Relaxed crystal structures

Na2PdCl6 (R-3), relaxed in HSE06+D3:
{"group": "R-3", "cell": {"a": 6.614, "c": 15.965}, "sites": [["Na", "6c", 0, 0, 0.2966], ["Pd", "3a", 0, 0, 0], ["Cl", "18f", 0.0237, 0.412, 0.7495]]}

K2PdCl6 (Fm-3m), relaxed in HSE06+D3:
{"group": "Fm-3m", "cell": {"a": 9.59}, "sites": [["K", "8c", 0.25, 0.25, 0.25], ["Pd", "4a", 0, 0, 0], ["Cl", "24e", 0.24, 0, 0]]}

Li2PtCl6 (R-3), relaxed in HSE06+D3:
{"group": "R-3", "cell": {"a": 6.108, "c": 16.902}, "sites": [["Li", "6c", 0, 0, 0.3313], ["Pt", "3a", 0, 0, 0], ["Cl", "18f", 0.0202, 0.3586, 0.7453]]}

Li2PdCl6 (R-3), relaxed in HSE06+D3:
{"group": "R-3", "cell": {"a": 6.088, "c": 16.882}, "sites": [["Li", "6c", 0, 0, 0.3311], ["Pd", "3a", 0, 0, 0], ["Cl", "18f", 0.0205, 0.3594, 0.7453]]}

Na2PdCl6 (P21/c), relaxed in HSE06+D3:
{"group": "P2_1/n", "cell": {"a": 6.399, "b": 6.689, "c": 9.205, "beta": 91.04}, "sites": [["Na", "4e", 0.9725, 0.5858, 0.2573], ["Pd", "2a", 0, 0, 0], ["Cl", "4e", 0.1057, 0.9823, 0.2403], ["Cl", "4e", 0.7082, 0.8127, 0.0529], ["Cl", "4e", 0.8197, 0.2905, 0.0478]]}

Li2PdCl6 (C2/m), relaxed in r2SCAN+rVV10:
{"group": "C2/m", "cell": {"a": 6.155, "b": 10.602, "c": 6.064, "beta": 109.27}, "sites": [["Li", "4g", 0, 0.3338, 0], ["Pd", "2a", 0, 0, 0], ["Cl", "4i", 0.2356, 0, 0.7684], ["Cl", "8j", 0.2303, 0.1555, 0.2363]]}

Li2PdCl6 (C2), relaxed in r2SCAN+rVV10:
{"group": "C2", "cell": {"a": 6.214, "b": 10.498, "c": 6.118, "beta": 108.05}, "sites": [["Li", "2a", 0, 0.334, 0], ["Li", "2b", 0, 0.8572, 0.5], ["Pd", "2a", 0, 0.0047, 0], ["Cl", "4c", 0.2412, 0.0018, 0.7744], ["Cl", "4c", 0.2156, 0.1621, 0.2386], ["Cl", "4c", 0.223, 0.8493, 0.2369]]}

Li2PdCl6 (Fddd), relaxed in r2SCAN+rVV10:
{"group": "Fddd", "origin": 2, "cell": {"a": 7.095, "b": 10.063, "c": 21.117}, "sites": [["Li", "16g", 0.125, 0.125, 0.2925], ["Pd", "8a", 0.125, 0.125, 0.125], ["Cl", "16f", 0.125, 0.3563, 0.125], ["Cl", "32h", 0.3581, 0.1246, 0.2029]]}

Li2PdCl6 (P-1), relaxed in r2SCAN+rVV10:
{"group": "P-1", "cell": {"a": 6.13, "b": 10.622, "c": 12.228, "alpha": 73.17, "beta": 90.1, "gamma": 89.88}, "sites": [["Li", "1a", 0, 0, 0], ["Li", "1e", 0.5, 0.5, 0], ["Li", "2i", 0.0006, 0.5683, 0.2608], ["Li", "2i", 0.4988, 0.0891, 0.2617], ["Li", "2i", 0.4992, 0.7428, 0.2673], ["Pd", "2i", -0.0022, 0.9127, 0.2603], ["Pd", "2i", 0.5017, 0.4133, 0.261], ["Cl", "2i", 0.308, 0.8793, 0.3732], ["Cl", "2i", 0.8372, 0.025, 0.3737], ["Cl", "2i", 0.8491, 0.7169, 0.373], ["Cl", "2i", 0.8087, 0.3786, 0.3756], ["Cl", "2i", 0.3409, 0.5298, 0.3745], ["Cl", "2i", 0.3546, 0.2215, 0.3752], ["Cl", "2i", 0.6866, 0.9508, 0.1418], ["Cl", "2i", 0.1488, 0.1058, 0.1412], ["Cl", "2i", 0.1576, 0.7966, 0.1412], ["Cl", "2i", 0.1944, 0.453, 0.14], ["Cl", "2i", 0.6554, 0.6104, 0.1418], ["Cl", "2i", 0.6557, 0.3007, 0.1419]]}

Li2PdCl6 (P-1), relaxed in HSE06+D3:
{"group": "P-1", "cell": {"a": 6.074, "b": 10.53, "c": 12.143, "alpha": 73.2, "beta": 90.1, "gamma": 89.9}, "sites": [["Li", "1a", 0, 0, 0], ["Li", "1e", 0.5, 0.5, 0], ["Li", "2i", 0.0006, 0.5687, 0.2594], ["Li", "2i", 0.4989, 0.0899, 0.26], ["Li", "2i", 0.4988, 0.7432, 0.265], ["Pd", "2i", -0.0023, 0.9132, 0.2582], ["Pd", "2i", 0.5017, 0.4142, 0.2592], ["Cl", "2i", 0.3073, 0.8795, 0.3708], ["Cl", "2i", 0.8386, 0.0259, 0.3712], ["Cl", "2i", 0.848, 0.7183, 0.3709], ["Cl", "2i", 0.8082, 0.3791, 0.3736], ["Cl", "2i", 0.3417, 0.5305, 0.3726], ["Cl", "2i", 0.3542, 0.2227, 0.3729], ["Cl", "2i", 0.6866, 0.9515, 0.1401], ["Cl", "2i", 0.149, 0.1059, 0.1395], ["Cl", "2i", 0.1572, 0.7969, 0.1396], ["Cl", "2i", 0.1942, 0.4536, 0.1385], ["Cl", "2i", 0.6557, 0.6111, 0.1403], ["Cl", "2i", 0.6554, 0.3014, 0.1406]]}

Li2PdCl6 (Pnnm), relaxed in HSE06+D3:
{"group": "Pnnm", "cell": {"a": 5.717, "b": 6.121, "c": 10.264}, "sites": [["Li", "4f", 0, 0.5, 0.1742], ["Pd", "2a", 0, 0, 0], ["Cl", "4g", 0.2339, 0.3068, 0], ["Cl", "8h", 0.2241, 0.8339, 0.1585]]}
